Relaxed crystal structures

TiSnO3 (R-3), relaxed in HSE06:
{"group": "R-3", "cell": {"a": 5.066, "c": 23.412}, "sites": [["Sn", "6c", 0, 0, 0.0935], ["Ti", "6c", 0, 0, 0.3315], ["O", "18f", 0.3562, -0.0001, 0.0453]]}

Ti2TaO5N (I41md), relaxed in HSE06:
{"group": "I4_1md", "cell": {"a": 3.817, "c": 29.389}, "sites": [["Ta", "4a", 0, 0, 0], ["Ti", "4a", 0, 0, 0.3322], ["Ti", "4a", 0, 0, 0.6629], ["O", "4a", 0, 0, 0.0713], ["O", "4a", 0, 0, 0.9307], ["N", "4a", 0, 0, 0.2672], ["O", "4a", 0, 0, 0.4031], ["O", "4a", 0, 0, 0.5988], ["O", "4a", 0, 0, 0.7337]]}

BaLaTi2O5N (Pmc21), relaxed in HSE06:
{"group": "Pmc2_1", "cell": {"a": 7.955, "b": 5.581, "c": 5.583}, "sites": [["La", "2a", 0, 0.75, 0.025], ["Ba", "2b", 0.5, 0.7496, 0.0112], ["Ti", "4c", 0.2405, 0.7535, 0.5173], ["N", "2a", 0, 0.7787, 0.5014], ["O", "2b", 0.5, 0.7362, 0.507], ["O", "4c", 0.2273, 0.4945, 0.2605], ["O", "4c", 0.25, 0.0065, 0.7484]]}

CaPt3Ti4O12 (Im-3), relaxed in HSE06:
{"group": "Im-3", "cell": {"a": 7.489}, "sites": [["Ca", "2a", 0, 0, 0], ["Pt", "6b", 0, 0.5, 0.5], ["Ti", "8c", 0.25, 0.25, 0.25], ["O", "24g", 0, 0.2934, 0.1757]]}

Y2Ti3O7S2 (Amm2), relaxed in HSE06:
{"group": "Amm2", "cell": {"a": 3.775, "b": 3.7, "c": 28.112}, "sites": [["Y", "2b", 0.5, 0, 0.3607], ["Y", "2a", 0, 0, 0.7232], ["Ti", "2a", 0, 0, 0.9332], ["Ti", "2a", 0, 0, 0.0603], ["Ti", "2b", 0.5, 0, 0.1515], ["O", "2a", 0, 0, -0.0039], ["O", "2b", 0.5, 0, 0.9155], ["O", "2a", 0, 0, 0.4141], ["O", "2b", 0.5, 0, 0.0873], ["O", "2a", 0, 0, 0.5695], ["O", "2a", 0, 0, 0.1639], ["O", "2b", 0.5, 0, 0.6704], ["S", "2a", 0, 0, 0.8275], ["S", "2b", 0.5, 0, 0.2538]]}

Y2Ti3O7S2 (Cmc21), relaxed in HSE06:
{"group": "Cmc2_1", "cell": {"a": 29.012, "b": 5.341, "c": 5.322}, "sites": [["Y", "8b", 0.1839, 0.7502, 0], ["Ti", "8b", 0.1152, 0.2551, 0.0002], ["Ti", "4a", 0, 0.1681, 0.8939], ["O", "4a", 0, 0.8742, 0.0561], ["O", "8b", 0.0541, 0.3007, -0.0035], ["O", "8b", 0.1292, -0.0001, 0.2502], ["O", "8b", 0.1332, 0.4999, 0.2497], ["S", "8b", 0.2143, 0.2463, 0]]}

Y2Ti3O7S2 (Cmc21), relaxed in r2SCAN:
{"group": "Cmc2_1", "cell": {"a": 29.084, "b": 5.353, "c": 5.334}, "sites": [["Y", "8b", 0.1839, 0.7502, 0], ["Ti", "8b", 0.1149, 0.2553, 0.0002], ["Ti", "4a", 0, 0.1683, 0.889], ["O", "4a", 0, 0.8718, 0.0493], ["O", "8b", 0.0536, 0.3037, -0.0037], ["O", "8b", 0.129, -0.0001, 0.2501], ["O", "8b", 0.1331, 0.4998, 0.2496], ["S", "8b", 0.2142, 0.2461, 0]]}

Lu2Ti3O7S2 (Cmc21), relaxed in HSE06:
{"group": "Cmc2_1", "cell": {"a": 28.91, "b": 5.295, "c": 5.277}, "sites": [["Lu", "8b", 0.1847, 0.75, 0], ["Ti", "8b", 0.1157, 0.2551, 0.0001], ["Ti", "4a", 0, 0.1704, 0.8916], ["O", "4a", 0, 0.8715, 0.051], ["O", "8b", 0.0543, 0.3022, -0.0037], ["O", "8b", 0.1302, -0.0001, 0.2502], ["O", "8b", 0.1345, 0.4999, 0.2497], ["S", "8b", 0.2151, 0.2454, 0]]}

La2Ti3O7Se2 (Cmc21), relaxed in HSE06:
{"group": "Cmc2_1", "cell": {"a": 30.18, "b": 5.613, "c": 5.594}, "sites": [["La", "8b", 0.1765, 0.7532, 0], ["Ti", "8b", 0.1102, 0.2595, 0.0249], ["Ti", "4a", 0, 0.158, 0.9171], ["O", "4a", 0, 0.8944, 0.0974], ["O", "8b", 0.0516, 0.2964, 0.0034], ["O", "8b", 0.122, 0.01, 0.237], ["O", "8b", 0.125, 0.4983, 0.2447], ["Se", "8b", 0.211, 0.251, -0.0021]]}

Lu2Ti3O7S2 (P21/m), relaxed in HSE06:
{"group": "P2_1/m", "cell": {"a": 7.413, "b": 3.734, "c": 15.97, "beta": 96.86}, "sites": [["Lu", "2e", 0.0952, 0.75, 0.3827], ["Lu", "2e", 0.5933, 0.75, 0.3779], ["Ti", "2e", 0.017, 0.25, 0.0769], ["Ti", "2e", 0.3079, 0.25, 0.2533], ["Ti", "2e", 0.8155, 0.25, 0.2525], ["O", "2e", 0.0066, 0.75, 0.0473], ["O", "2e", 0.2336, 0.25, 0.1417], ["O", "2e", 0.8316, 0.25, 0.1415], ["O", "2e", 0.0709, 0.25, 0.2917], ["O", "2e", 0.5681, 0.25, 0.2777], ["O", "2e", 0.3184, 0.75, 0.2837], ["O", "2e", 0.8203, 0.75, 0.2844], ["S", "2e", 0.3634, 0.25, 0.4351], ["S", "2e", 0.8539, 0.25, 0.4368]]}

Lu2Ti3O7S2 (Pbcm), relaxed in HSE06:
{"group": "Pbcm", "cell": {"a": 7.418, "b": 31.7, "c": 3.734}, "sites": [["Lu", "4d", 0.1256, 0.4413, 0.75], ["Lu", "4d", 0.6246, 0.4389, 0.75], ["Ti", "4d", 0.1254, 0.2885, 0.25], ["Ti", "4d", 0.3714, 0.3766, 0.25], ["Ti", "4d", 0.8791, 0.3764, 0.25], ["O", "4d", 0.1254, 0.2737, 0.75], ["O", "4d", 0.3258, 0.3209, 0.25], ["O", "4d", 0.9241, 0.3208, 0.25], ["O", "4d", 0.1246, 0.3958, 0.25], ["O", "4d", 0.6253, 0.3887, 0.25], ["O", "4d", 0.3741, 0.392, 0.75], ["O", "4d", 0.8759, 0.3923, 0.75], ["S", "4d", 0.3801, 0.4676, 0.25], ["S", "4d", 0.8702, 0.4683, 0.25]]}
